Relaxed surfaces of BiCu3S4 (Pmn21)

Miller indices refer to the conventional cell with roughly a = 7.7 Å, b = 6.6 Å, c = 6.5 Å. A slab's termination, or an adsorbate's site, needn't be the most stable one. Unless it was free, the lattice is the bulk crystal's, which may come from another functional.

A (010) slab with CO added as an adsorbate (Bi4CCu12OS16), relaxed in RPBE with the first 24 atoms held:
34
Lattice="6.5501 0 0 0 7.8197 0 0 0 25.8955" pbc="T T F"
S 0.987 2.132 5.941
S 0.987 5.687 5.941
Cu 3.101 2.012 6.59
Cu 3.101 5.808 6.59
S 4.296 3.91 6.917
Cu 0.119 3.91 7.134
Bi 0.083 0 7.171
S 3.889 0 7.219
S 0.525 3.91 9.42
Cu 3.331 0 9.488
Bi 3.306 3.91 9.454
S 1.02 0 9.709
Cu 0.066 1.95 10.569
Cu 0.066 5.87 10.569
S 4.301 1.747 10.701
S 4.301 6.073 10.701
S 1.026 2.163 12.694
S 1.026 5.657 12.694
Cu 3.341 1.96 12.827
Cu 3.341 5.86 12.827
S 4.296 3.91 13.686
Bi 0.031 0 13.941
Cu 0.056 3.91 13.907
S 3.8 0 13.975
S 0.594 3.81 16.159
Bi 3.353 3.871 16.213
Cu 3.389 7.752 16.254
S 1.019 7.753 16.437
Cu 6.405 5.84 16.763
S 4.286 1.74 17.374
Cu 0.039 1.904 17.449
S 4.291 5.999 17.439
C 0.658 1.913 19.23
O 0.949 1.896 20.339

A (010) slab with CO added as an adsorbate (Bi4CCu12OS16), relaxed in RPBE with the first 24 atoms held:
34
Lattice="6.5501 0 0 0 7.8197 0 0 0 25.8955" pbc="T T F"
S 0.987 2.132 5.941
S 0.987 5.687 5.941
Cu 3.101 2.012 6.59
Cu 3.101 5.808 6.59
S 4.296 3.91 6.917
Cu 0.119 3.91 7.134
Bi 0.083 0 7.171
S 3.889 0 7.219
S 0.525 3.91 9.42
Cu 3.331 0 9.488
Bi 3.306 3.91 9.454
S 1.02 0 9.709
Cu 0.066 1.95 10.569
Cu 0.066 5.87 10.569
S 4.301 1.747 10.701
S 4.301 6.073 10.701
S 1.026 2.163 12.694
S 1.026 5.657 12.694
Cu 3.341 1.96 12.827
Cu 3.341 5.86 12.827
S 4.296 3.91 13.686
Bi 0.031 0 13.941
Cu 0.056 3.91 13.907
S 3.8 0 13.975
S 0.609 3.91 16.171
Bi 3.354 3.91 16.223
Cu 3.395 0 16.26
S 1.023 0 16.48
Cu 6.379 1.898 16.804
Cu 6.379 5.922 16.804
S 4.265 1.779 17.452
S 4.265 6.041 17.452
C 2.019 3.91 20.628
O 2.435 3.91 21.689

A (010) slab with CO added as an adsorbate (Bi4CCu12OS16), relaxed in RPBE with the first 24 atoms held:
34
Lattice="6.5501 0 0 0 7.8197 0 0 0 25.8955" pbc="T T F"
S 0.987 2.132 5.941
S 0.987 5.687 5.941
Cu 3.101 2.012 6.59
Cu 3.101 5.808 6.59
S 4.296 3.91 6.917
Cu 0.119 3.91 7.134
Bi 0.083 0 7.171
S 3.889 0 7.219
S 0.525 3.91 9.42
Cu 3.331 0 9.488
Bi 3.306 3.91 9.454
S 1.02 0 9.709
Cu 0.066 1.95 10.569
Cu 0.066 5.87 10.569
S 4.301 1.747 10.701
S 4.301 6.073 10.701
S 1.026 2.163 12.694
S 1.026 5.657 12.694
Cu 3.341 1.96 12.827
Cu 3.341 5.86 12.827
S 4.296 3.91 13.686
Bi 0.031 0 13.941
Cu 0.056 3.91 13.907
S 3.8 0 13.975
Cu 3.143 7.119 15.968
S 0.877 3.945 16.107
Bi 3.534 3.529 16.179
Cu 0.709 1.845 16.551
S 1 7.544 16.602
Cu 6.241 5.742 16.893
S 4.107 5.699 17.436
S 4.354 1.456 20.427
C 4.798 2.805 21.106
O 5.131 3.807 21.612

A (010) slab with CO2H added as an adsorbate (Bi4CCu12HO2S16), relaxed in RPBE with the first 24 atoms held:
36
Lattice="6.5501 0 0 0 7.8197 0 0 0 25.8955" pbc="T T F"
S 0.987 2.132 5.941
S 0.987 5.687 5.941
Cu 3.101 2.012 6.59
Cu 3.101 5.808 6.59
S 4.296 3.91 6.917
Cu 0.119 3.91 7.134
Bi 0.083 0 7.171
S 3.889 0 7.219
S 0.525 3.91 9.42
Cu 3.331 0 9.488
Bi 3.306 3.91 9.454
S 1.02 0 9.709
Cu 0.066 1.95 10.569
Cu 0.066 5.87 10.569
S 4.301 1.747 10.701
S 4.301 6.073 10.701
S 1.026 2.163 12.694
S 1.026 5.657 12.694
Cu 3.341 1.96 12.827
Cu 3.341 5.86 12.827
S 4.296 3.91 13.686
Bi 0.031 0 13.941
Cu 0.056 3.91 13.907
S 3.8 0 13.975
Bi 3.368 3.488 16.144
S 0.691 3.796 16.146
Cu 3.394 7.555 16.26
S 1.059 7.651 16.472
Cu 6.351 5.81 16.741
Cu 6.506 1.814 16.903
S 4.185 5.643 17.28
S 4.495 1.24 17.79
H 3.932 6.975 19.287
C 4.903 0.791 19.572
O 4.316 7.493 20.03
O 5.603 1.51 20.233

A (010) slab with CO2H added as an adsorbate (Bi4CCu12HO2S16), relaxed in RPBE with the first 24 atoms held:
36
Lattice="6.5501 0 0 0 7.8197 0 0 0 25.8955" pbc="T T F"
S 0.987 2.132 5.941
S 0.987 5.687 5.941
Cu 3.101 2.012 6.59
Cu 3.101 5.808 6.59
S 4.296 3.91 6.917
Cu 0.119 3.91 7.134
Bi 0.083 0 7.171
S 3.889 0 7.219
S 0.525 3.91 9.42
Cu 3.331 0 9.488
Bi 3.306 3.91 9.454
S 1.02 0 9.709
Cu 0.066 1.95 10.569
Cu 0.066 5.87 10.569
S 4.301 1.747 10.701
S 4.301 6.073 10.701
S 1.026 2.163 12.694
S 1.026 5.657 12.694
Cu 3.341 1.96 12.827
Cu 3.341 5.86 12.827
S 4.296 3.91 13.686
Bi 0.031 0 13.941
Cu 0.056 3.91 13.907
S 3.8 0 13.975
Cu 3.354 0.245 16.203
Bi 3.307 3.686 16.245
S 0.573 3.877 16.17
S 1.032 0.064 16.495
Cu 6.54 5.932 16.84
Cu 6.324 1.895 16.894
S 4.291 6.11 17.258
S 4.266 1.708 17.706
C 3.742 5.922 19.044
H 4.086 7.815 19.22
O 3.327 4.867 19.455
O 3.839 7.033 19.779

A (010) slab with H added as an adsorbate (Bi4Cu12HS16), relaxed in RPBE with the first 16 atoms held:
33
Lattice="6.5501 0 0 0 7.8197 0 0 0 25.8955" pbc="T T F"
S 0.987 2.132 5.941
S 0.987 5.687 5.941
Cu 3.101 2.012 6.59
Cu 3.101 5.808 6.59
S 4.296 3.91 6.917
Cu 0.119 3.91 7.134
Bi 0.083 0 7.171
S 3.889 0 7.219
S 0.525 3.91 9.42
Cu 3.331 0 9.488
Bi 3.306 3.91 9.454
S 1.02 0 9.709
Cu 0.066 1.95 10.569
Cu 0.066 5.87 10.569
S 4.301 1.747 10.701
S 4.301 6.073 10.701
S 1.037 2.048 12.717
S 1.037 5.771 12.717
Cu 3.404 1.961 12.841
Cu 3.404 5.858 12.841
S 4.39 3.91 13.713
Cu 0.171 3.91 13.88
S 4.077 0 13.964
Bi 0.178 0 14.143
S 0.95 3.91 16.122
Cu 3.889 0 16.306
Bi 3.69 3.91 16.269
Cu 0.309 1.939 16.989
Cu 0.309 5.881 16.989
S 1.534 0 17.255
S 4.693 1.809 17.459
S 4.693 6.011 17.459
H 1.857 0 18.575

A (010) slab with CH3 added as an adsorbate (Bi4CCu12H3S16), relaxed in RPBE with the first 16 atoms held:
36
Lattice="6.5501 0 0 0 7.8197 0 0 0 25.8955" pbc="T T F"
S 0.987 2.132 5.941
S 0.987 5.687 5.941
Cu 3.101 2.012 6.59
Cu 3.101 5.808 6.59
S 4.296 3.91 6.917
Cu 0.119 3.91 7.134
Bi 0.083 0 7.171
S 3.889 0 7.219
S 0.525 3.91 9.42
Cu 3.331 0 9.488
Bi 3.306 3.91 9.454
S 1.02 0 9.709
Cu 0.066 1.95 10.569
Cu 0.066 5.87 10.569
S 4.301 1.747 10.701
S 4.301 6.073 10.701
S 1.038 2.037 12.717
S 1.038 5.782 12.717
Cu 3.406 1.949 12.84
Cu 3.406 5.871 12.84
S 4.394 3.91 13.681
Cu 0.172 3.91 13.856
S 4.066 0 13.982
Bi 0.172 0 14.165
S 0.942 3.91 16.088
Bi 3.696 3.91 16.23
Cu 3.796 0 16.338
Cu 0.34 1.917 16.924
Cu 0.34 5.903 16.924
S 1.536 0 17.336
S 4.719 1.817 17.409
S 4.719 6.002 17.409
C 1.834 0 19.16
H 2.411 0.895 19.416
H 2.411 6.924 19.416
H 0.868 0 19.676

A (010) slab with CH3 added as an adsorbate (Bi4CCu12H3S16), relaxed in RPBE with the first 16 atoms held:
36
Lattice="6.5501 0 0 0 7.8197 0 0 0 25.8955" pbc="T T F"
S 0.987 2.132 5.941
S 0.987 5.687 5.941
Cu 3.101 2.012 6.59
Cu 3.101 5.808 6.59
S 4.296 3.91 6.917
Cu 0.119 3.91 7.134
Bi 0.083 0 7.171
S 3.889 0 7.219
S 0.525 3.91 9.42
Cu 3.331 0 9.488
Bi 3.306 3.91 9.454
S 1.02 0 9.709
Cu 0.066 1.95 10.569
Cu 0.066 5.87 10.569
S 4.301 1.747 10.701
S 4.301 6.073 10.701
S 1.033 2.151 12.687
S 1.04 5.641 12.679
Cu 3.338 2.031 12.801
Cu 3.348 5.878 12.837
S 4.293 3.938 13.721
Cu 0.062 3.895 13.884
Bi 0.042 7.797 13.929
S 3.828 0.053 13.966
Cu 3.094 7.147 15.937
S 0.73 3.834 16.13
Bi 3.457 3.499 16.298
S 0.936 7.687 16.504
Cu 6.275 5.791 16.737
Cu 0.004 1.893 17.043
S 4.112 5.747 17.373
S 4.773 1.884 18.431
H 5.588 3.992 19.419
C 5.259 3.018 19.799
H 6.071 2.551 20.371
H 4.389 3.156 20.452
